Relaxed structures from a DFT study of the reaction O-H* + AlMe3 → O-AlMe2* + CH4 (first ligand exchange) on hydroxylated α-Al2O3(0001), with 15.3 bridging OH per nm²

They can include metastable forms and reference structures, such as a clean host or a free molecule. Learned potentials proposed many of the starting structures, and made any amorphous part.

A molecule (AlC3H9), relaxed in r2SCAN+rVV10:
13
AlC3H9
Al -0.03 0.019 -0.01
C -1.914 -0.493 -0.041
H -2.064 -1.42 0.525
H -2.261 -0.709 -1.056
H -2.582 0.254 0.39
C 0.597 1.546 1.036
H -0.198 2.08 1.559
H 1.118 2.272 0.403
H 1.329 1.232 1.787
C 1.283 -1.034 -1.003
H 1.947 -1.569 -0.316
H 0.838 -1.78 -1.664
H 1.936 -0.4 -1.61

A slab (Al50C3H30O84), relaxed in r2SCAN+rVV10 with the first 35 atoms held:
167
Lattice="12.5758 0 0 -6.2879 10.891 0 0 0 22.5" pbc="T T F"
Al 0.001 0 6
Al 8.085 1.556 6
Al 3.594 3.112 6
Al -0.897 4.668 6
Al 7.187 6.224 6
Al 2.696 7.78 6
Al -1.796 9.335 6
O 11.002 0.59 6.137
O 1.299 1.069 6.137
O 3.871 1.453 6.137
O 6.511 2.146 6.137
O 9.383 2.625 6.137
O -0.621 3.009 6.137
O 2.019 3.702 6.137
O 4.892 4.181 6.137
O 7.464 4.565 6.137
O -2.472 5.258 6.137
O 0.401 5.737 6.137
O 2.972 6.121 6.137
O 5.612 6.814 6.137
O -4.091 7.293 6.137
O -1.519 7.677 6.137
O 1.121 8.369 6.137
O 3.994 8.848 6.137
O 6.565 9.233 6.137
O -3.37 9.925 6.137
O -0.498 10.404 6.137
O 2.074 10.789 6.137
Al 5.391 1.038 7.002
Al 0.899 2.594 7.002
Al 8.984 4.149 7.002
Al 4.492 5.705 7.002
Al 0.001 7.261 7.002
Al -4.491 8.817 7.002
Al 3.594 10.373 7.002
Al 2.695 0.518 7.282
Al 10.78 2.074 7.281
Al 6.291 3.631 7.28
Al 1.797 5.187 7.28
Al -2.695 6.743 7.28
Al 5.391 8.299 7.282
Al 0.899 9.855 7.28
O 4.276 0.067 8.28
O 6.789 0.558 8.276
O 9.599 0.931 8.278
O -0.214 1.621 8.28
O 2.297 2.12 8.284
O 5.108 2.492 8.281
O 7.87 3.176 8.279
O 10.381 3.67 8.274
O 0.62 4.045 8.284
O 3.377 4.731 8.282
O 5.889 5.224 8.28
O 8.698 5.6 8.277
O -1.116 6.29 8.275
O 1.4 6.782 8.277
O 4.205 7.152 8.282
O 6.97 7.844 8.279
O -3.093 8.339 8.277
O -0.284 8.713 8.278
O 2.479 9.4 8.277
O 4.993 9.893 8.278
O -4.775 10.27 8.279
Al 3.599 3.111 9.145
Al -0.903 4.666 9.146
Al 2.693 7.781 9.15
Al 0.002 0 9.154
Al 8.089 1.552 9.152
Al 7.189 6.222 9.153
Al -1.798 9.336 9.151
Al 5.394 1.035 9.611
Al 0.897 2.596 9.617
Al 8.979 4.146 9.612
Al 4.492 5.707 9.611
Al -0.008 7.27 9.604
Al -4.494 8.816 9.613
Al 3.594 10.37 9.613
O 0.199 5.636 10.446
O 8.363 0.115 10.463
O 11.189 0.475 10.467
O 1.116 0.97 10.471
O 3.863 1.674 10.452
O 6.703 2.032 10.458
O 9.201 2.517 10.465
O -0.627 3.231 10.454
O 2.22 3.605 10.496
O 4.698 4.084 10.488
O 7.461 4.785 10.464
O -2.291 5.143 10.463
O 2.965 6.317 10.477
O 5.802 6.699 10.462
O 8.3 7.185 10.464
O -1.523 7.901 10.461
O 1.309 8.252 10.462
O 3.807 8.732 10.459
O 6.566 9.457 10.465
O -3.186 9.814 10.466
O -0.681 10.297 10.466
Al 2.695 0.513 11.392
Al 10.784 2.07 11.391
Al 6.305 3.623 11.394
Al 1.75 5.199 11.356
Al -2.695 6.74 11.388
Al 5.397 8.294 11.392
Al 0.905 9.847 11.391
Al 12.553 0.016 11.73
Al 8.069 1.571 11.724
Al 3.599 3.101 11.707
Al -0.928 4.683 11.719
Al 7.167 6.24 11.726
Al 2.685 7.795 11.723
Al -1.816 9.353 11.722
O 5.14 2.632 12.525
O 0.638 4.221 12.517
O 4.229 7.306 12.53
O 6.941 0.438 12.605
H 4.826 0.599 12.641
O 9.609 1.097 12.567
O -0.42 1.541 12.625
O 2.465 2.017 12.625
H 0.334 2.154 12.645
O 7.67 3.094 12.624
O -2.037 3.553 12.613
O 6.033 5.109 12.606
H 4.004 5.275 12.635
O 8.709 5.763 12.563
O -1.321 6.208 12.618
O 1.552 6.652 12.574
H -0.576 6.831 12.635
O 6.766 7.761 12.625
O -2.947 8.224 12.604
O -0.276 8.874 12.57
O 2.273 9.307 12.628
O 5.134 9.774 12.6
O -4.765 10.445 12.571
O -2.217 10.878 12.621
H 8.424 3.707 12.654
H 7.521 8.373 12.658
H 3.028 9.918 12.664
O 3.271 4.632 12.79
H -2.576 7.949 13.445
H 7.312 0.174 13.451
H 9.778 1.339 13.477
H 2.848 1.722 13.456
H 5.284 2.787 13.46
H -1.661 3.286 13.455
H 0.793 4.356 13.457
H 6.373 4.831 13.46
H 8.89 5.988 13.475
H 1.74 6.492 13.502
H 4.383 7.43 13.467
H -0.117 9.139 13.476
H 5.468 9.489 13.453
H -4.6 10.677 13.484
Al 3.177 4.534 14.717
H 4.209 2.079 15.143
H 0.905 3.181 15.11
H 3.146 7.186 15.114
H 0.537 4.909 15.23
H 4.801 6.555 15.153
H 5.473 3.298 15.286
C 4.396 3.123 15.421
C 1.326 4.159 15.371
C 3.756 6.316 15.388
H 4.252 3.159 16.509
H 1.479 4.132 16.458
H 3.709 6.268 16.483

A slab (Al50C3H30O84), relaxed in r2SCAN+rVV10 with the first 35 atoms held:
167
Lattice="12.5758 0 0 -6.2879 10.891 0 0 0 22.5" pbc="T T F"
Al 0.001 0 6
Al 8.085 1.556 6
Al 3.594 3.112 6
Al -0.897 4.668 6
Al 7.187 6.224 6
Al 2.696 7.78 6
Al -1.796 9.335 6
O 11.002 0.59 6.137
O 1.299 1.069 6.137
O 3.871 1.453 6.137
O 6.511 2.146 6.137
O 9.383 2.625 6.137
O -0.621 3.009 6.137
O 2.019 3.702 6.137
O 4.892 4.181 6.137
O 7.464 4.565 6.137
O -2.472 5.258 6.137
O 0.401 5.737 6.137
O 2.972 6.121 6.137
O 5.612 6.814 6.137
O -4.091 7.293 6.137
O -1.519 7.677 6.137
O 1.121 8.369 6.137
O 3.994 8.848 6.137
O 6.565 9.233 6.137
O -3.37 9.925 6.137
O -0.498 10.404 6.137
O 2.074 10.789 6.137
Al 5.391 1.038 7.002
Al 0.899 2.594 7.002
Al 8.984 4.149 7.002
Al 4.492 5.705 7.002
Al 0.001 7.261 7.002
Al -4.491 8.817 7.002
Al 3.594 10.373 7.002
Al 2.695 0.519 7.28
Al 10.781 2.076 7.281
Al 6.289 3.631 7.281
Al 1.797 5.185 7.282
Al -2.695 6.742 7.281
Al 5.392 8.298 7.28
Al 0.899 9.855 7.281
O 4.273 0.067 8.276
O 6.79 0.557 8.278
O 9.594 0.929 8.28
O -0.216 1.621 8.278
O 2.297 2.115 8.276
O 5.104 2.489 8.277
O 7.869 3.177 8.278
O 10.382 3.67 8.279
O 0.614 4.045 8.277
O 3.378 4.734 8.28
O 5.891 5.226 8.277
O 8.7 5.599 8.279
O -1.114 6.29 8.281
O 1.399 6.789 8.286
O 4.21 7.159 8.279
O 6.972 7.842 8.279
O -3.092 8.336 8.277
O -0.281 8.712 8.284
O 2.479 9.398 8.283
O 4.99 9.89 8.28
O -4.775 10.267 8.276
Al 8.084 1.557 9.149
Al 2.702 7.779 9.146
Al -1.801 9.335 9.145
Al -6.285 10.889 9.149
Al 3.59 3.111 9.152
Al -0.896 4.668 9.154
Al 7.189 6.219 9.153
Al 5.381 1.047 9.605
Al 0.895 2.593 9.612
Al 8.982 4.147 9.614
Al 4.493 5.702 9.612
Al 0 7.263 9.618
Al -4.496 8.813 9.613
Al 3.596 10.373 9.61
O -0.701 10.302 10.447
O 8.365 0.098 10.478
O 11.188 0.482 10.456
O 1.113 0.961 10.463
O 3.866 1.676 10.462
O 6.7 2.034 10.454
O 9.198 2.511 10.464
O -0.622 3.231 10.465
O 2.202 3.588 10.464
O 4.707 4.073 10.465
O 7.463 4.785 10.464
O -2.288 5.143 10.469
O 0.213 5.629 10.461
O 2.967 6.345 10.453
O 5.799 6.699 10.464
O 8.303 7.183 10.466
O -1.516 7.901 10.47
O 1.31 8.283 10.5
O 3.794 8.744 10.487
O 6.561 9.452 10.457
O -3.19 9.809 10.464
Al 2.693 0.515 11.391
Al 10.785 2.069 11.392
Al 6.291 3.624 11.391
Al 1.794 5.177 11.393
Al -2.692 6.736 11.396
Al 5.402 8.291 11.396
Al 0.852 9.876 11.357
Al 12.556 0.016 11.717
Al 8.072 1.575 11.721
Al 3.572 3.13 11.723
Al -0.92 4.683 11.728
Al 7.169 6.239 11.724
Al 2.69 7.766 11.711
Al -1.827 9.348 11.716
O 6.938 0.432 12.546
H 4.809 0.614 12.629
O 9.606 1.089 12.569
O -0.425 1.532 12.624
O 2.439 1.999 12.602
O 5.113 2.646 12.565
O 7.659 3.087 12.627
O 10.524 3.55 12.604
O 0.62 4.213 12.572
O 3.164 4.648 12.62
O 6.037 5.108 12.603
O 8.708 5.763 12.57
O -1.319 6.207 12.628
O 1.526 6.675 12.552
O 4.223 7.305 12.561
O 6.761 7.758 12.626
O -2.939 8.22 12.614
O -0.268 8.914 12.589
O 5.117 9.781 12.554
H 3.135 9.911 12.636
O -4.771 10.427 12.561
O -2.218 10.874 12.618
H 0.328 2.146 12.658
H 8.408 3.706 12.659
H 3.91 5.27 12.658
H -0.56 6.814 12.653
H 7.503 8.384 12.668
O 2.374 9.3 12.794
H 7.142 0.243 13.469
H 9.759 1.323 13.484
H 2.797 1.735 13.452
H 5.285 2.884 13.476
H -1.696 3.278 13.453
H 0.804 4.446 13.482
H 6.398 4.846 13.453
H 8.874 6.006 13.481
H 1.76 6.483 13.463
H 4.42 7.48 13.482
H -2.557 7.944 13.45
H -0.216 9.279 13.476
H 5.331 9.58 13.468
H -4.611 10.645 13.479
Al 2.272 9.23 14.722
H 0.702 7.13 15.128
H 4.512 10.625 15.058
H 2.401 6.613 15.204
H -0.099 10.544 15.179
H 7.551 0.765 15.279
H 4.847 8.902 15.272
C 1.714 7.448 15.404
C 4.083 9.68 15.413
C 0.975 10.603 15.399
H 1.712 7.544 16.498
H 3.991 9.78 16.502
H 1.046 10.416 16.478

A slab (Al50C3H30O84), relaxed in r2SCAN+rVV10 with the first 35 atoms held:
167
Lattice="12.5758 0 0 -6.2879 10.891 0 0 0 22.5" pbc="T T F"
Al 0.001 0 6
Al 8.085 1.556 6
Al 3.594 3.112 6
Al -0.897 4.668 6
Al 7.187 6.224 6
Al 2.696 7.78 6
Al -1.796 9.335 6
O 11.002 0.59 6.137
O 1.299 1.069 6.137
O 3.871 1.453 6.137
O 6.511 2.146 6.137
O 9.383 2.625 6.137
O -0.621 3.009 6.137
O 2.019 3.702 6.137
O 4.892 4.181 6.137
O 7.464 4.565 6.137
O -2.472 5.258 6.137
O 0.401 5.737 6.137
O 2.972 6.121 6.137
O 5.612 6.814 6.137
O -4.091 7.293 6.137
O -1.519 7.677 6.137
O 1.121 8.369 6.137
O 3.994 8.848 6.137
O 6.565 9.233 6.137
O -3.37 9.925 6.137
O -0.498 10.404 6.137
O 2.074 10.789 6.137
Al 5.391 1.038 7.002
Al 0.899 2.594 7.002
Al 8.984 4.149 7.002
Al 4.492 5.705 7.002
Al 0.001 7.261 7.002
Al -4.491 8.817 7.002
Al 3.594 10.373 7.002
Al 2.695 0.518 7.282
Al 10.78 2.074 7.281
Al 6.291 3.631 7.28
Al 1.797 5.187 7.28
Al -2.695 6.743 7.28
Al 5.391 8.299 7.282
Al 0.899 9.855 7.28
O 4.276 0.067 8.28
O 6.789 0.558 8.276
O 9.599 0.931 8.278
O -0.214 1.621 8.28
O 2.297 2.12 8.284
O 5.108 2.491 8.281
O 7.87 3.176 8.279
O 10.381 3.67 8.274
O 0.619 4.045 8.284
O 3.377 4.731 8.282
O 5.889 5.224 8.28
O 8.698 5.6 8.277
O -1.117 6.29 8.275
O 1.4 6.782 8.277
O 4.205 7.152 8.282
O 6.97 7.844 8.279
O -3.093 8.339 8.277
O -0.284 8.712 8.278
O 2.479 9.4 8.277
O 4.993 9.893 8.278
O -4.774 10.27 8.279
Al 3.599 3.111 9.145
Al -0.903 4.666 9.146
Al 2.693 7.781 9.149
Al 0.002 -0.001 9.154
Al 8.088 1.553 9.151
Al 7.189 6.222 9.153
Al -1.798 9.335 9.152
Al 5.393 1.034 9.611
Al 0.897 2.596 9.617
Al 8.979 4.146 9.612
Al 4.492 5.707 9.611
Al -0.008 7.27 9.604
Al -4.493 8.816 9.613
Al 3.593 10.37 9.613
O 0.199 5.636 10.446
O 8.363 0.115 10.462
O 11.189 0.475 10.467
O 1.116 0.97 10.471
O 3.863 1.674 10.452
O 6.702 2.031 10.458
O 9.201 2.516 10.464
O -0.627 3.231 10.455
O 2.22 3.605 10.496
O 4.697 4.084 10.488
O 7.461 4.785 10.463
O -2.292 5.143 10.464
O 2.965 6.317 10.477
O 5.802 6.699 10.461
O 8.3 7.185 10.464
O -1.523 7.901 10.461
O 1.309 8.252 10.461
O 3.808 8.733 10.458
O 6.567 9.457 10.464
O -3.187 9.814 10.466
O -0.682 10.296 10.465
Al 2.695 0.513 11.393
Al 10.783 2.07 11.392
Al 6.304 3.623 11.394
Al 1.749 5.199 11.355
Al -2.695 6.739 11.388
Al 5.398 8.294 11.391
Al 0.905 9.846 11.391
Al 12.553 0.016 11.729
Al 8.068 1.57 11.722
Al 3.598 3.1 11.709
Al -0.928 4.683 11.72
Al 7.167 6.24 11.726
Al 2.687 7.795 11.722
Al -1.817 9.353 11.723
O 5.14 2.632 12.525
O 0.639 4.222 12.518
O 4.231 7.308 12.528
O 6.94 0.438 12.603
H 4.827 0.599 12.641
O 9.607 1.095 12.566
O -0.42 1.541 12.624
O 2.465 2.016 12.626
H 0.334 2.154 12.645
O 7.67 3.093 12.623
O -2.037 3.552 12.614
O 6.031 5.109 12.604
H 4.008 5.27 12.637
O 8.708 5.762 12.563
O -1.321 6.207 12.618
O 1.554 6.653 12.574
H -0.577 6.832 12.635
O 6.767 7.761 12.625
O -2.946 8.223 12.603
O -0.275 8.873 12.569
O 2.273 9.307 12.627
O 5.134 9.775 12.6
O -4.766 10.446 12.573
O -2.216 10.878 12.621
H 8.424 3.707 12.653
H 7.522 8.372 12.657
H 3.027 9.919 12.663
O 3.272 4.63 12.792
H 7.307 0.173 13.45
H -2.58 7.95 13.448
H 9.765 1.342 13.476
H 2.85 1.72 13.456
H 5.285 2.784 13.46
H -1.659 3.285 13.455
H 0.791 4.365 13.458
H 6.368 4.833 13.461
H 8.884 5.988 13.476
H 1.74 6.491 13.501
H 4.39 7.426 13.465
H -0.11 9.123 13.478
H 5.47 9.486 13.452
H -4.606 10.69 13.484
Al 3.173 4.537 14.717
H 0.894 3.195 15.119
H 3.124 7.191 15.079
H 4.226 2.092 15.151
H 0.538 4.926 15.227
H 4.782 6.57 15.166
H 5.478 3.325 15.281
C 4.404 3.139 15.424
C 1.322 4.17 15.373
C 3.733 6.328 15.379
H 4.267 3.175 16.513
H 1.474 4.15 16.46
H 3.66 6.294 16.473

A slab (Al50C3H30O84), relaxed in r2SCAN+rVV10 with the first 35 atoms held:
167
Lattice="12.5758 0 0 -6.2879 10.891 0 0 0 22.5" pbc="T T F"
Al 0.001 0 6
Al 8.085 1.556 6
Al 3.594 3.112 6
Al -0.897 4.668 6
Al 7.187 6.224 6
Al 2.696 7.78 6
Al -1.796 9.335 6
O 11.002 0.59 6.137
O 1.299 1.069 6.137
O 3.871 1.453 6.137
O 6.511 2.146 6.137
O 9.383 2.625 6.137
O -0.621 3.009 6.137
O 2.019 3.702 6.137
O 4.892 4.181 6.137
O 7.464 4.565 6.137
O -2.472 5.258 6.137
O 0.401 5.737 6.137
O 2.972 6.121 6.137
O 5.612 6.814 6.137
O -4.091 7.293 6.137
O -1.519 7.677 6.137
O 1.121 8.369 6.137
O 3.994 8.848 6.137
O 6.565 9.233 6.137
O -3.37 9.925 6.137
O -0.498 10.404 6.137
O 2.074 10.788 6.137
Al 5.39 1.038 7.002
Al 0.899 2.594 7.002
Al 8.984 4.149 7.002
Al 4.492 5.705 7.002
Al 0.001 7.261 7.002
Al -4.49 8.817 7.002
Al 3.594 10.373 7.002
Al 2.694 0.519 7.28
Al 10.78 2.075 7.282
Al 6.289 3.632 7.28
Al 1.797 5.186 7.282
Al -2.694 6.742 7.282
Al 5.393 8.299 7.28
Al 0.898 9.855 7.28
O 4.273 0.066 8.276
O 6.79 0.559 8.277
O 9.594 0.929 8.282
O -0.216 1.621 8.279
O 2.297 2.116 8.277
O 5.105 2.489 8.278
O 7.868 3.177 8.278
O 10.383 3.67 8.278
O 0.615 4.047 8.279
O 3.378 4.734 8.28
O 5.891 5.226 8.276
O 8.701 5.599 8.278
O -1.112 6.289 8.28
O 1.399 6.788 8.284
O 4.21 7.159 8.281
O 6.972 7.844 8.279
O -3.093 8.338 8.274
O -0.279 8.713 8.284
O 2.479 9.399 8.283
O 4.99 9.891 8.28
O -4.776 10.267 8.277
Al 2.701 7.779 9.145
Al -1.801 9.334 9.146
Al 8.082 1.558 9.15
Al 3.592 3.112 9.152
Al -0.896 4.667 9.155
Al 7.19 6.22 9.152
Al -6.286 10.889 9.153
Al 5.381 1.046 9.605
Al 0.896 2.593 9.613
Al 8.984 4.147 9.613
Al 4.496 5.702 9.611
Al -0.001 7.264 9.617
Al -4.495 8.814 9.612
Al 3.594 10.375 9.611
O -0.699 10.304 10.446
O 8.355 0.094 10.477
O 11.192 0.475 10.461
O 1.114 0.962 10.464
O 3.867 1.678 10.462
O 6.698 2.029 10.462
O 9.197 2.509 10.459
O -0.62 3.234 10.465
O 2.203 3.59 10.466
O 4.708 4.074 10.465
O 7.465 4.783 10.463
O -2.285 5.143 10.467
O 0.218 5.637 10.471
O 2.965 6.342 10.452
O 5.805 6.699 10.458
O 8.303 7.184 10.465
O -1.524 7.899 10.455
O 1.322 8.272 10.496
O 3.799 8.752 10.487
O 6.563 9.453 10.463
O -3.19 9.811 10.465
Al 2.694 0.516 11.389
Al 10.787 2.071 11.391
Al 6.295 3.624 11.391
Al 1.797 5.181 11.392
Al -2.69 6.738 11.391
Al 5.407 8.29 11.394
Al 0.851 9.866 11.356
Al 12.556 0.017 11.725
Al 8.075 1.571 11.724
Al 3.573 3.13 11.723
Al -0.921 4.683 11.73
Al 7.171 6.238 11.723
Al 2.701 7.768 11.708
Al -1.826 9.351 11.719
O 9.62 1.084 12.528
O 4.242 7.299 12.524
O -0.259 8.888 12.519
O 6.943 0.428 12.574
H 4.814 0.609 12.635
O -0.42 1.537 12.625
O 2.444 2 12.605
O 5.113 2.651 12.571
O 7.662 3.084 12.628
O 10.523 3.551 12.6
O 0.625 4.221 12.571
O 3.173 4.655 12.621
O 6.043 5.106 12.605
H 3.928 5.267 12.641
O 8.711 5.765 12.567
O -1.318 6.209 12.626
O 1.566 6.684 12.624
H -0.565 6.822 12.647
O 6.772 7.761 12.624
O -2.936 8.221 12.613
O 5.134 9.776 12.605
H 3.111 9.94 12.633
O -4.767 10.431 12.566
O -2.219 10.876 12.619
H 0.334 2.149 12.658
H 8.418 3.695 12.664
H 7.526 8.375 12.655
O 2.377 9.299 12.79
H 2.817 1.724 13.445
H 6.416 4.84 13.45
H 7.117 0.264 13.503
H 9.781 1.197 13.466
H 5.27 2.921 13.476
H -1.72 3.264 13.453
H 0.788 4.457 13.484
H 8.877 6.009 13.477
H 1.951 6.392 13.456
H 4.385 7.448 13.46
H -2.56 7.954 13.455
H -0.105 9.039 13.457
H 5.474 9.498 13.459
H -4.601 10.667 13.478
Al 2.295 9.201 14.716
H 10.297 0.272 15.1
H 8.656 0.946 15.143
H 3.25 6.7 15.118
H -0.032 7.96 15.149
H -0.331 9.704 15.208
H 4.533 7.891 15.312
C 9.258 0.059 15.382
C 3.45 7.735 15.418
C 0.428 8.928 15.377
H 9.258 0.002 16.478
H 3.28 7.755 16.503
H 0.578 8.931 16.465

A slab (Al49H21O84), relaxed in r2SCAN+rVV10 with the first 35 atoms held:
154
Lattice="12.5758 0 0 -6.2879 10.891 0 0 0 22.5" pbc="T T F"
Al 0.001 0 6
Al 8.085 1.556 6
Al 3.594 3.112 6
Al -0.897 4.668 6
Al 7.187 6.224 6
Al 2.696 7.78 6
Al -1.796 9.335 6
O 11.002 0.59 6.137
O 1.299 1.069 6.137
O 3.871 1.453 6.137
O 6.511 2.146 6.137
O 9.383 2.625 6.137
O -0.621 3.009 6.137
O 2.019 3.702 6.137
O 4.892 4.181 6.137
O 7.464 4.565 6.137
O -2.472 5.258 6.137
O 0.401 5.737 6.137
O 2.972 6.121 6.137
O 5.612 6.814 6.137
O -4.091 7.293 6.137
O -1.519 7.677 6.137
O 1.121 8.369 6.137
O 3.994 8.848 6.137
O 6.565 9.233 6.137
O -3.37 9.925 6.137
O -0.498 10.404 6.137
O 2.074 10.788 6.137
Al 5.39 1.038 7.002
Al 0.899 2.594 7.002
Al 8.984 4.149 7.002
Al 4.492 5.705 7.002
Al 0.001 7.261 7.002
Al -4.49 8.817 7.002
Al 3.594 10.373 7.002
Al 2.695 0.519 7.281
Al 10.78 2.075 7.281
Al 6.289 3.631 7.281
Al 1.797 5.187 7.281
Al -2.694 6.743 7.281
Al 5.39 8.298 7.281
Al 0.899 9.854 7.281
O 4.275 0.066 8.281
O 6.789 0.559 8.278
O 9.598 0.933 8.279
O -0.216 1.621 8.281
O 2.297 2.115 8.278
O 5.106 2.489 8.279
O 7.868 3.177 8.281
O 10.382 3.671 8.278
O 0.615 4.045 8.279
O 3.377 4.733 8.281
O 5.89 5.227 8.278
O 8.699 5.6 8.279
O -1.114 6.289 8.28
O 1.399 6.783 8.278
O 4.208 7.156 8.279
O 6.97 7.845 8.281
O -3.092 8.338 8.278
O -0.283 8.712 8.279
O 2.479 9.401 8.281
O 4.992 9.894 8.278
O -4.775 10.268 8.279
Al 8.086 1.554 9.151
Al 3.594 3.111 9.151
Al -0.897 4.666 9.151
Al 7.187 6.222 9.151
Al 2.696 7.778 9.151
Al -1.795 9.334 9.151
Al -6.286 10.89 9.151
Al 5.387 1.038 9.611
Al 0.896 2.594 9.611
Al 8.98 4.15 9.611
Al 4.489 5.706 9.611
Al -0.002 7.262 9.611
Al -4.494 8.817 9.611
Al 3.591 10.373 9.611
O 8.36 0.121 10.463
O 11.186 0.478 10.468
O 1.112 0.964 10.466
O 3.868 1.677 10.463
O 6.694 2.034 10.467
O 9.196 2.52 10.466
O -0.623 3.233 10.463
O 2.203 3.59 10.468
O 4.705 4.076 10.466
O 7.461 4.788 10.463
O -2.289 5.145 10.467
O 0.213 5.632 10.466
O 2.97 6.344 10.464
O 5.796 6.701 10.468
O 8.298 7.188 10.466
O -1.521 7.9 10.463
O 1.305 8.257 10.468
O 3.807 8.744 10.466
O 6.563 9.456 10.463
O -3.187 9.813 10.468
O -0.685 10.3 10.466
Al 2.696 0.518 11.386
Al 10.78 2.073 11.386
Al 6.289 3.629 11.386
Al 1.798 5.185 11.386
Al -2.694 6.741 11.386
Al 5.391 8.297 11.386
Al 0.899 9.853 11.386
Al 12.554 0.02 11.722
Al 8.062 1.576 11.722
Al 3.571 3.132 11.722
Al -0.92 4.688 11.722
Al 7.164 6.244 11.722
Al 2.673 7.799 11.722
Al -1.819 9.356 11.722
O 6.938 0.443 12.61
H 4.822 0.6 12.649
O 9.604 1.099 12.567
O -0.423 1.542 12.628
O 2.446 1.999 12.609
H 0.33 2.156 12.649
O 5.113 2.655 12.567
O 7.662 3.098 12.628
O -2.044 3.555 12.61
H 8.414 3.713 12.649
O 0.621 4.212 12.568
O 3.171 4.654 12.629
O 6.039 5.111 12.609
H 3.925 5.268 12.649
O 8.706 5.766 12.567
O -1.321 6.209 12.628
O 1.548 6.666 12.61
H -0.568 6.824 12.648
O 4.214 7.322 12.567
O 6.763 7.765 12.628
O -2.943 8.222 12.61
H 7.516 8.379 12.649
O -0.278 8.879 12.567
O 2.272 9.321 12.628
O 5.141 9.778 12.61
H 3.025 9.936 12.649
O -4.769 10.434 12.567
O -2.22 10.877 12.628
H 7.334 0.158 13.436
H 2.841 1.714 13.436
H -1.646 3.268 13.435
H 6.435 4.824 13.436
H 1.948 6.378 13.435
H -2.547 7.937 13.436
H 5.539 9.493 13.436
H 9.771 1.359 13.473
H 5.281 2.912 13.472
H 0.788 4.474 13.473
H 8.874 6.024 13.472
H 4.382 7.582 13.473
H -0.109 9.136 13.473
H -4.6 10.692 13.473

A slab (Al50C2H26O84), relaxed in r2SCAN+rVV10 with the first 35 atoms held:
162
Lattice="12.5758 0 0 -6.2879 10.891 0 0 0 22.5" pbc="T T F"
Al 0.001 0 6
Al 8.085 1.556 6
Al 3.594 3.112 6
Al -0.897 4.668 6
Al 7.187 6.224 6
Al 2.696 7.78 6
Al -1.796 9.335 6
O 11.002 0.59 6.137
O 1.299 1.069 6.137
O 3.871 1.453 6.137
O 6.511 2.146 6.137
O 9.383 2.625 6.137
O -0.621 3.009 6.137
O 2.019 3.702 6.137
O 4.892 4.181 6.137
O 7.464 4.565 6.137
O -2.472 5.258 6.137
O 0.401 5.737 6.137
O 2.972 6.121 6.137
O 5.612 6.814 6.137
O -4.091 7.293 6.137
O -1.519 7.677 6.137
O 1.121 8.369 6.137
O 3.994 8.848 6.137
O 6.565 9.233 6.137
O -3.37 9.925 6.137
O -0.498 10.404 6.137
O 2.074 10.789 6.137
Al 5.391 1.038 7.002
Al 0.899 2.594 7.002
Al 8.984 4.149 7.002
Al 4.492 5.705 7.002
Al 0.001 7.261 7.002
Al -4.491 8.817 7.002
Al 3.594 10.373 7.002
Al 2.695 0.519 7.283
Al 10.78 2.073 7.28
Al 6.29 3.63 7.28
Al 1.798 5.189 7.281
Al -2.695 6.743 7.278
Al 5.39 8.299 7.281
Al 0.901 9.854 7.28
O 4.276 0.067 8.283
O 6.788 0.558 8.277
O 9.598 0.931 8.277
O -0.212 1.621 8.278
O 2.298 2.122 8.289
O 5.108 2.491 8.285
O 7.868 3.174 8.28
O 10.378 3.67 8.272
O 0.62 4.046 8.284
O 3.38 4.728 8.284
O 5.89 5.221 8.28
O 8.697 5.599 8.277
O -1.119 6.29 8.272
O 1.4 6.784 8.277
O 4.207 7.152 8.278
O 6.972 7.845 8.277
O -3.092 8.34 8.276
O -0.285 8.713 8.28
O 2.476 9.399 8.278
O 4.994 9.894 8.275
O -4.773 10.271 8.278
Al -0.906 4.666 9.138
Al 7.189 6.223 9.148
Al 0.002 0 9.151
Al 8.088 1.549 9.151
Al 3.601 3.111 9.157
Al 2.698 7.782 9.163
Al -1.798 9.335 9.154
Al 5.391 1.031 9.614
Al 0.899 2.598 9.617
Al 8.976 4.144 9.61
Al 4.495 5.706 9.609
Al -0.01 7.274 9.601
Al -4.491 8.817 9.611
Al 3.592 10.366 9.613
O -0.634 3.229 10.442
O 0.189 5.641 10.438
O 8.361 0.114 10.462
O 11.19 0.476 10.462
O 1.119 0.971 10.471
O 3.866 1.677 10.467
O 6.698 2.027 10.464
O 9.196 2.514 10.464
O 2.22 3.613 10.503
O 4.698 4.083 10.5
O 7.461 4.784 10.465
O -2.297 5.141 10.463
O 2.971 6.32 10.459
O 5.808 6.7 10.452
O 8.304 7.185 10.462
O -1.525 7.898 10.459
O 1.305 8.236 10.477
O 3.801 8.736 10.453
O 6.568 9.461 10.457
O -3.184 9.811 10.469
O -0.679 10.293 10.469
Al 1.737 5.23 11.326
Al 2.699 0.508 11.393
Al 10.78 2.066 11.384
Al 6.305 3.618 11.382
Al -2.691 6.736 11.39
Al 5.39 8.306 11.371
Al 0.913 9.836 11.391
Al 12.557 0.021 11.726
Al 8.066 1.564 11.725
Al 3.58 3.108 11.738
Al -0.931 4.673 11.704
Al 7.165 6.25 11.715
Al -1.808 9.346 11.726
Al 2.662 7.75 11.765
O 0.638 4.185 12.488
O 4.263 7.334 12.507
O 6.944 0.429 12.611
H 4.834 0.586 12.645
O 9.608 1.095 12.562
O -0.421 1.545 12.621
O 2.457 1.999 12.629
H 0.325 2.167 12.638
O 5.137 2.629 12.552
O 7.664 3.093 12.625
O -2.045 3.55 12.603
O 6.029 5.111 12.608
O 8.699 5.765 12.57
O -1.311 6.192 12.617
O 6.771 7.77 12.616
O -2.934 8.215 12.611
H 7.525 8.381 12.646
O -0.264 8.854 12.562
O 2.273 9.297 12.63
O 5.137 9.787 12.596
O -4.764 10.436 12.566
O -2.212 10.869 12.627
H 8.421 3.702 12.653
H 4.206 5.099 12.701
O 1.69 6.544 12.688
H -0.556 6.804 12.656
H 3.044 9.89 12.652
O 3.348 4.621 12.833
H 7.332 0.146 13.442
H -1.673 3.28 13.446
H 0.699 4.375 13.433
H 6.41 4.835 13.445
H 4.448 7.48 13.434
H -2.549 7.935 13.446
H 5.483 9.488 13.44
H 9.791 1.319 13.474
H 2.837 1.704 13.46
H 5.336 2.808 13.47
H 8.848 6.031 13.477
H -0.076 9.07 13.475
H -4.602 10.666 13.481
Al 2.446 5.721 14.075
H 4.793 6.443 15.052
H 1.203 3.609 15.169
H 0.134 5.01 15.195
C 1.186 4.702 15.258
C 3.737 6.65 15.268
H 3.62 7.742 15.261
H 1.491 4.918 16.287
H 3.579 6.346 16.307
